Relaxed structures from a DFT study of these cases:
- Si2Cl6 adsorbed on a full inhibitor layer of (dimethylamino)trimethylsilane (bound by SiMe3(NMe2) + H* → SiC3H9* + C2H7N; 0.7 per nm²) on methylated amorphous SiO2 (a model of SiOCH), with 2.8 Si-CH3 and 1.4 OH per nm²
- the reaction O-H* + Si2Cl6 → O-Si(SiCl3)Cl2* + HCl at a full inhibitor layer of (dimethylamino)trimethylsilane (bound by SiMe3(NMe2) + H* → SiC3H9* + C2H7N; 0.7 per nm²) on methylated amorphous SiO2 (a model of SiOCH), with 2.8 Si-CH3 and 1.4 OH per nm²
- the reaction O-[C3H9Si]* + Si2Cl6 → O-Si(SiCl3)Cl2* + [C3H9Si]Cl at a full inhibitor layer of (dimethylamino)trimethylsilane (bound by SiMe3(NMe2) + H* → SiC3H9* + C2H7N; 0.7 per nm²) on methylated amorphous SiO2 (a model of SiOCH), with 2.8 Si-CH3 and 1.4 OH per nm²

They can include metastable forms and reference structures, such as a clean host or a free molecule. Learned potentials proposed many of the starting structures, and made any amorphous part.

A slab (C4Cl5H19O56Si31), relaxed in r2SCAN+rVV10 with the first 34 atoms held:
115
Lattice="12.0481 0 0 -0.1842 12.0409 0 0 0 30" pbc="T T F"
H 6.495 8.504 6
H 1.397 2.37 6.221
H 5.891 4.253 6.189
H 11.44 11.547 6.235
O 0.269 11.591 6.618
O 0.771 2.226 6.933
O 8.161 3.645 7.092
H 10.633 4.226 7.212
Si 6.606 3.958 7.436
Si 6.571 8.685 7.449
Si 0.771 0.764 7.654
O 7.192 10.182 7.744
H 2.94 4.14 7.884
Si 9.444 3.98 8.027
O 5.941 2.668 8.148
O 7.549 7.546 8.092
O 5.076 8.57 8.086
O 2.237 0.405 8.21
O 6.488 5.182 8.481
O 9.145 0.083 8.704
O 11.695 0.874 8.784
O 9.067 5.368 8.81
O 3.884 10.753 8.875
O 9.703 2.679 8.951
Si 7.654 6.183 8.968
Si 7.948 10.878 9.001
Si 3.326 0.06 9.346
Si 10.2 1.178 9.301
Si 4.285 9.267 9.312
O 8.806 9.659 9.647
O 2.968 8.441 9.835
O 6.863 11.426 10.101
O 5.329 9.28 10.562
O 2.308 11.819 10.685
Si 3.017 4.301 9.329
O 3.015 5.896 9.466
O 4.471 1.164 9.661
Si 5.364 2.514 9.668
O 4.384 3.746 9.99
O 1.802 3.603 10.145
O 7.309 6.461 10.517
Si 2.849 7.023 10.58
O 6.531 2.619 10.811
O 10.326 1.094 10.903
Si 9.201 9.483 11.214
O 1.407 6.788 11.288
O 11.725 3.277 11.529
O 10.676 10.038 11.491
O 4.136 7.031 11.581
Si 1.299 3.321 11.66
O 9.021 7.97 11.719
Si 7.092 11.469 11.715
Si 10.461 2.355 11.908
O 9.03 3.166 11.855
Si 4.97 8.4 11.918
Si 7.574 2.413 12.036
Si 7.678 7.09 11.953
Si 2.007 0.293 12.133
O 7.939 0.848 12.069
O 8.174 10.352 12.098
O 1.96 1.929 12.2
O 0.317 11.831 12.351
O 6.411 7.963 12.516
O 1.692 4.574 12.642
O 5.862 11.271 12.742
Si 1.16 6.122 12.755
Si 11.428 10.61 12.8
O 3.979 9.247 12.868
O 8.011 5.966 13.039
O 0.243 9.355 13.326
O 2.742 11.614 13.255
O 10.75 1.846 13.402
O 11.702 6.116 13.364
O 7.072 2.762 13.538
O 1.93 7.18 13.734
H 9.204 3.889 13.754
O 10.393 11.265 13.891
Si 3.356 10.278 13.957
Si 1.13 8.475 14.364
Si 5.965 11.247 14.409
Si 10.304 0.729 14.471
O 9.152 4.273 14.639
Si 8.501 5.775 14.584
H 7.095 9.126 14.668
H 8.284 10.416 14.756
O 6.229 0.727 14.928
O 8.78 1.041 14.865
Si 7.364 1.879 14.918
Si 11.309 6.459 14.948
O 2.263 9.502 14.88
O 4.533 10.712 14.948
O 9.72 6.797 14.967
C 7.276 10.132 15.047
Cl 2.501 2.256 15.423
O 0.076 7.824 15.403
H 6.235 5.458 15.451
C 7.096 6.068 15.727
H 6.796 7.116 15.665
O 11.248 0.946 15.768
H 11.416 4.139 15.751
H 0.881 5.017 16.053
C 11.838 5.094 16.061
H 7.216 10.105 16.138
C 7.186 2.782 16.502
H 6.243 3.329 16.536
H 8.007 3.461 16.711
H 7.355 5.861 16.766
H 11.534 5.293 17.091
Si 11.928 0.558 17.167
Si 2.007 1.554 17.273
H 7.15 2.024 17.289
Cl -0.144 10.574 17.31
Cl 3.404 0.201 17.862
Cl 2.002 3.118 18.58
Cl 10.762 1.247 18.693
